Relaxed structures: P-1 Ca2V2O7(100) on Pna21 CdP2(010)

2 cells of Ca2V2O7(100) on 2 of CdP2(010), with [01-1] along [100]; the film is strained by +4.6% and +1.6% in the plane and −1.5% along its normal. The learned potential PET-MAD placed the film on the substrate, for up to three pairs of terminations. DFT then relaxed up to 6 Å on each side of the interface, with the rest of the substrate held and the rest of the film rigid, and the same atoms of each slab alone.

The interface (32 Ca, 28 Cd, 112 O, 56 P and 32 V atoms), relaxed in r2SCAN+rVV10:
260
Lattice="0 9.9192 0 -10.3401 0 0 0 0 57.6" pbc="T T F"
Cd -5.304 1.208 6.959
Cd -0.134 1.208 6.959
P -7.185 9.587 7.381
P -2.014 9.587 7.381
P -8.476 1.167 8.44
P -3.306 1.167 8.44
P -5.917 8.567 8.84
P -0.747 8.567 8.84
Cd -7.952 3.349 9.607
Cd -2.782 3.349 9.607
P -9.641 9.915 9.884
P -4.471 9.915 9.884
P -9.675 5.179 10.001
P -4.505 5.179 10.001
Cd -7.695 8.373 10.712
Cd -2.525 8.373 10.712
P -5.921 3.811 11.053
P -0.75 3.811 11.053
P -8.575 6.155 11.608
P -3.405 6.155 11.608
Cd -5.185 1.514 11.861
Cd -0.015 1.514 11.861
P -6.998 4.927 12.569
P -1.828 4.927 12.569
P -6.983 9.857 12.783
P -1.813 9.857 12.783
Cd -10.337 6.48 13.467
Cd -5.167 6.48 13.467
P -8.55 1.186 13.691
P -3.38 1.186 13.691
P -5.965 8.733 14.326
P -0.795 8.733 14.326
Cd -7.752 3.439 14.55
Cd -2.582 3.439 14.55
P -9.568 0.062 15.235
P -4.398 0.062 15.235
P -9.568 5.022 15.484
P -4.398 5.022 15.484
Cd -7.752 8.398 16.169
Cd -2.582 8.398 16.169
P -5.965 3.774 16.392
P -0.795 3.774 16.392
P -8.55 6.145 17.027
P -3.38 6.145 17.027
Cd -10.337 1.521 17.251
Cd -5.167 1.521 17.251
P -6.983 4.897 17.936
P -1.813 4.897 17.936
P -6.983 9.857 18.185
P -1.813 9.857 18.185
Cd -10.337 6.48 18.87
Cd -5.167 6.48 18.87
P -8.55 1.186 19.093
P -3.38 1.186 19.093
P -5.965 8.733 19.728
P -0.795 8.733 19.728
Cd -7.752 3.439 19.952
Cd -2.582 3.439 19.952
P -9.592 0.091 20.654
P -4.424 0.093 20.655
P -9.571 5.013 20.856
P -4.413 4.997 20.872
Cd -7.78 8.427 21.543
Cd -2.611 8.432 21.543
P -5.981 3.726 21.811
P -0.823 3.801 21.81
P -8.454 6.097 22.37
P -3.33 6.125 22.384
Cd -10.265 1.615 22.723
Cd -5.114 1.531 22.794
P -7.091 4.684 23.426
P -1.906 4.767 23.443
P -1.906 0.078 23.504
P -7.07 9.909 23.568
Cd -5.396 6.539 23.777
Cd -0.161 6.592 23.767
P -8.469 1.389 24.595
P -3.398 1.23 24.717
P -0.662 8.827 24.845
P -6.118 8.603 25.011
P -9.7 0.293 25.995
P -4.567 9.834 26.028
Cd -2.587 8.357 26.297
Cd -8.069 8.392 26.641
O -5.028 2.555 27.815
O -9.909 7.149 27.792
O -7.119 6.849 28.324
O -2.022 1.801 28.436
O -2.223 7.909 28.507
O -7.628 3.238 28.622
O -2.362 4.598 28.647
O -7.405 9.583 28.694
Ca -9.175 1.349 28.84
Ca -3.973 0.592 28.86
Ca -8.88 5.197 28.913
V -5.96 3.103 29.024
Ca -3.903 6.248 29.049
V -0.562 7.812 28.964
V -1.762 3.189 29.324
V -6.846 8.149 29.383
O -0.013 3.333 29.633
O -10.29 9.259 29.583
O -5.276 4.506 29.719
O -5.126 8.274 29.705
O -5.697 1.707 30.213
O -0.428 6.543 30.248
O -2.674 2.916 30.823
O -7.814 7.845 30.802
O -3.223 0.219 31.056
O -8.335 5.133 31.095
O -8.34 1.389 31.256
O -3.127 6.357 31.29
V -6.674 1.487 31.674
V -1.45 6.428 31.696
O -0.748 1.304 31.801
Ca -9.71 3.32 31.928
Ca -4.402 4.299 31.935
O -5.894 6.316 31.867
Ca -9.556 9.27 31.909
V -2.403 1.35 32.013
Ca -4.482 8.333 31.977
V -7.546 6.298 32.053
O -6.198 0.089 32.505
O -1.005 5.038 32.544
O -6.423 2.879 32.579
O -1.189 7.842 32.563
O -3.254 2.609 33.133
O -8.424 7.569 33.133
O -2.538 0.38 33.619
O -7.708 5.34 33.619
O -9.715 0.101 34.179
O -4.545 5.06 34.179
O -10.01 2.915 34.266
O -4.84 7.875 34.266
V -3.398 1.643 34.703
V -8.568 6.603 34.703
Ca -6.569 3.642 34.794
Ca -1.311 4.643 34.798
Ca -1.399 8.601 34.794
Ca -6.481 9.602 34.798
O -5.04 1.664 34.903
O -10.21 6.624 34.903
V -9.526 1.504 35.118
V -4.356 6.464 35.118
O -7.835 1.631 35.504
O -2.665 6.591 35.504
O -2.641 2.788 35.67
O -7.811 7.747 35.67
O -3.117 0.085 36.019
O -8.287 5.045 36.019
O -0.082 1.304 36.587
O -5.252 6.263 36.587
O -5.74 3.56 36.934
O -0.57 8.52 36.934
O -0.541 4.717 37.097
O -5.711 9.676 37.097
V -9.19 4.841 37.485
V -4.02 9.801 37.485
O -3.333 4.68 37.707
O -8.503 9.64 37.707
Ca -7.072 1.703 37.804
Ca -1.805 2.703 37.809
Ca -1.902 6.662 37.804
Ca -6.975 7.663 37.809
V -4.977 4.697 37.905
V -10.147 9.657 37.905
O -8.708 3.43 38.338
O -3.538 8.39 38.338
O -3.828 1.281 38.426
O -8.998 6.241 38.426
O -0.668 1 38.984
O -5.838 5.959 38.984
O -5.123 3.73 39.47
O -10.293 8.69 39.47
O -1.959 3.451 40.031
O -7.129 8.411 40.031
O -7.425 1.306 40.117
O -2.255 6.266 40.117
V -0.812 0.034 40.554
Ca -3.983 2.032 40.645
Ca -9.065 3.034 40.65
V -5.982 4.994 40.554
Ca -9.153 6.992 40.645
Ca -3.895 7.993 40.65
O -2.454 0.055 40.754
O -7.625 5.014 40.754
V -1.77 4.854 40.97
V -6.94 9.814 40.97
O -5.249 0.022 41.356
O -0.079 4.981 41.356
O -0.055 1.178 41.521
O -5.225 6.138 41.521
O -5.701 3.435 41.871
O -0.531 8.395 41.871
O -2.667 4.654 42.438
O -7.837 9.614 42.438
O -3.155 1.951 42.786
O -8.325 6.91 42.786
O -8.295 3.107 42.949
O -3.125 8.067 42.949
V -6.605 3.232 43.336
V -1.435 8.191 43.336
O -0.747 3.071 43.558
O -5.917 8.03 43.558
Ca -4.486 0.094 43.655
Ca -9.559 1.094 43.66
Ca -9.656 5.053 43.655
Ca -4.389 6.053 43.66
V -2.391 3.088 43.756
V -7.561 8.047 43.756
O -6.122 1.821 44.19
O -0.952 6.78 44.19
O -6.412 4.632 44.278
O -1.242 9.591 44.278
O -3.253 4.35 44.835
O -8.423 9.309 44.835
O -2.537 2.121 45.322
O -7.707 7.08 45.322
O -9.733 1.854 45.869
O -9.94 4.657 45.913
O -4.563 6.814 45.869
O -4.77 9.617 45.913
V -3.404 3.405 46.434
V -8.575 8.364 46.434
Ca -6.395 1.411 46.521
Ca -1.225 6.371 46.521
Ca -1.393 0.476 46.571
O -5.057 3.465 46.64
Ca -6.563 5.436 46.571
O -10.227 8.425 46.64
V -9.474 3.262 46.746
V -4.304 8.221 46.746
O -7.799 3.358 47.158
O -2.629 8.318 47.158
O -2.598 4.56 47.366
O -7.768 9.519 47.366
O -3.177 1.864 47.632
O -8.347 6.824 47.632
O -0.126 3.106 48.179
O -5.296 8.066 48.179
O -5.833 1.427 48.83
O -0.663 6.386 48.83
O -0.662 0.398 48.896
O -5.832 5.357 48.896
V -4.088 1.589 49.137
V -9.258 6.548 49.137
Ca -7.106 3.448 49.432
Ca -1.936 8.408 49.432
V -10.275 1.823 49.488
V -5.104 6.783 49.488
Ca -2.073 4.432 49.578
Ca -7.243 9.392 49.578
O -3.492 0.186 49.817
O -8.662 5.146 49.817
O -8.611 1.609 49.865
O -3.441 6.568 49.865
O -3.857 2.974 50.045
O -9.027 7.933 50.045
O -0.827 2.595 50.63
O -5.997 7.554 50.63

The strained slab of P-1 Ca2V2O7(100) alone (32 Ca, 112 O and 32 V atoms), relaxed in r2SCAN+rVV10:
176
Lattice="0 9.9192 0 -10.3401 0 0 0 0 35.84" pbc="T T F"
O -4.947 2.153 6.511
O -10.117 7.112 6.511
O -1.923 1.758 7.1
O -7.093 6.717 7.1
O -7.505 3.122 7.283
O -2.279 4.553 7.332
O -2.335 8.081 7.283
O -7.449 9.512 7.332
Ca -3.695 0.286 7.57
Ca -8.865 5.246 7.57
Ca -9.023 1.276 7.712
V -5.841 2.907 7.662
Ca -3.853 6.235 7.712
V -0.671 7.866 7.662
V -1.693 3.142 8.011
V -6.863 8.102 8.011
O -10.288 3.296 8.33
O -5.114 4.322 8.278
O -5.118 8.256 8.33
O -10.284 9.282 8.278
O -5.654 1.616 8.964
O -0.484 6.576 8.964
O -2.607 2.873 9.512
O -7.777 7.833 9.512
O -3.179 0.168 9.78
O -8.349 5.128 9.78
O -8.315 1.367 9.984
O -3.145 6.327 9.984
V -6.641 1.462 10.402
V -1.471 6.421 10.402
O -0.719 1.276 10.515
O -5.889 6.236 10.515
Ca -9.705 3.321 10.634
Ca -4.382 4.257 10.595
Ca -4.535 8.28 10.634
Ca -9.552 9.217 10.595
V -2.371 1.326 10.717
V -7.541 6.286 10.717
O -6.17 0.067 11.237
O -1 5.027 11.237
O -6.38 2.868 11.282
O -1.21 7.828 11.282
O -3.235 2.599 11.825
O -8.405 7.559 11.825
O -2.519 0.37 12.312
O -7.689 5.33 12.312
O -9.695 0.091 12.872
O -4.525 5.051 12.872
O -9.991 2.906 12.958
O -4.821 7.865 12.958
V -3.378 1.634 13.395
V -8.548 6.594 13.395
Ca -6.55 3.632 13.487
Ca -1.292 4.633 13.491
Ca -1.38 8.592 13.487
Ca -6.462 9.593 13.491
O -5.021 1.655 13.595
O -10.191 6.614 13.595
V -9.507 1.494 13.811
V -4.337 6.454 13.811
O -7.816 1.622 14.197
O -2.646 6.581 14.197
O -2.621 2.778 14.362
O -7.792 7.738 14.362
O -3.097 0.076 14.712
O -8.267 5.035 14.712
O -0.063 1.294 15.279
O -5.233 6.254 15.279
O -5.721 3.55 15.627
O -0.551 8.51 15.627
O -0.521 4.707 15.79
O -5.692 9.667 15.79
V -9.171 4.832 16.177
V -4.001 9.791 16.177
O -3.313 4.671 16.4
O -8.483 9.63 16.4
Ca -7.053 1.694 16.496
Ca -1.785 2.694 16.501
Ca -1.883 6.653 16.496
Ca -6.955 7.653 16.501
V -4.958 4.688 16.597
V -10.128 9.647 16.597
O -8.688 3.421 17.031
O -3.518 8.38 17.031
O -3.808 1.272 17.119
O -8.979 6.231 17.119
O -0.649 0.99 17.677
O -5.819 5.95 17.677
O -5.104 3.721 18.163
O -10.274 8.68 18.163
O -1.94 3.441 18.723
O -7.11 8.401 18.723
O -7.405 1.296 18.81
O -2.235 6.256 18.81
V -0.793 0.025 19.247
V -5.963 4.984 19.247
Ca -3.964 2.023 19.338
Ca -9.046 3.024 19.342
Ca -9.134 6.982 19.338
Ca -3.876 7.984 19.342
O -2.435 0.045 19.446
O -7.605 5.005 19.446
V -1.751 4.845 19.662
V -6.921 9.804 19.662
O -5.23 0.012 20.048
O -0.06 4.972 20.048
O -0.036 1.169 20.214
O -5.206 6.128 20.214
O -5.682 3.426 20.563
O -0.512 8.386 20.563
O -2.647 4.644 21.13
O -7.817 9.604 21.13
O -3.136 1.941 21.478
O -8.306 6.901 21.478
O -8.276 3.098 21.641
O -3.106 8.057 21.641
V -6.585 3.222 22.029
V -1.415 8.182 22.029
Ca -4.467 0.084 22.347
O -0.728 3.061 22.251
Ca -9.637 5.044 22.347
O -5.898 8.021 22.251
Ca -9.54 1.084 22.352
V -2.372 3.078 22.449
Ca -4.37 6.044 22.352
V -7.542 8.038 22.449
O -6.103 1.811 22.882
O -0.933 6.771 22.882
O -6.393 4.622 22.97
O -1.223 9.582 22.97
O -3.234 4.34 23.528
O -8.404 9.3 23.528
O -2.518 2.111 24.014
O -7.688 7.071 24.014
O -9.713 1.844 24.561
O -9.921 4.647 24.605
O -4.543 6.804 24.561
O -4.751 9.607 24.605
V -3.385 3.395 25.127
V -8.555 8.355 25.127
Ca -6.376 1.402 25.214
Ca -1.206 6.361 25.214
Ca -1.374 0.467 25.263
O -5.038 3.455 25.333
Ca -6.544 5.426 25.263
O -10.208 8.415 25.333
V -9.455 3.252 25.439
V -4.285 8.212 25.439
O -7.78 3.349 25.85
O -2.61 8.308 25.85
O -2.578 4.55 26.059
O -7.748 9.51 26.059
O -3.157 1.854 26.325
O -8.327 6.814 26.325
O -0.107 3.097 26.872
O -5.277 8.056 26.872
O -5.813 1.417 27.522
O -0.643 6.377 27.522
O -0.643 0.388 27.589
O -5.813 5.348 27.589
V -4.069 1.579 27.829
V -9.239 6.539 27.829
Ca -7.087 3.439 28.124
Ca -1.916 8.398 28.124
V -10.255 1.814 28.18
V -5.085 6.773 28.18
Ca -2.053 4.423 28.27
Ca -7.223 9.382 28.27
O -3.473 0.176 28.51
O -8.643 5.136 28.51
O -8.592 1.599 28.558
O -3.422 6.559 28.558
O -3.838 2.964 28.737
O -9.008 7.924 28.737
O -0.808 2.585 29.323
O -5.978 7.545 29.323
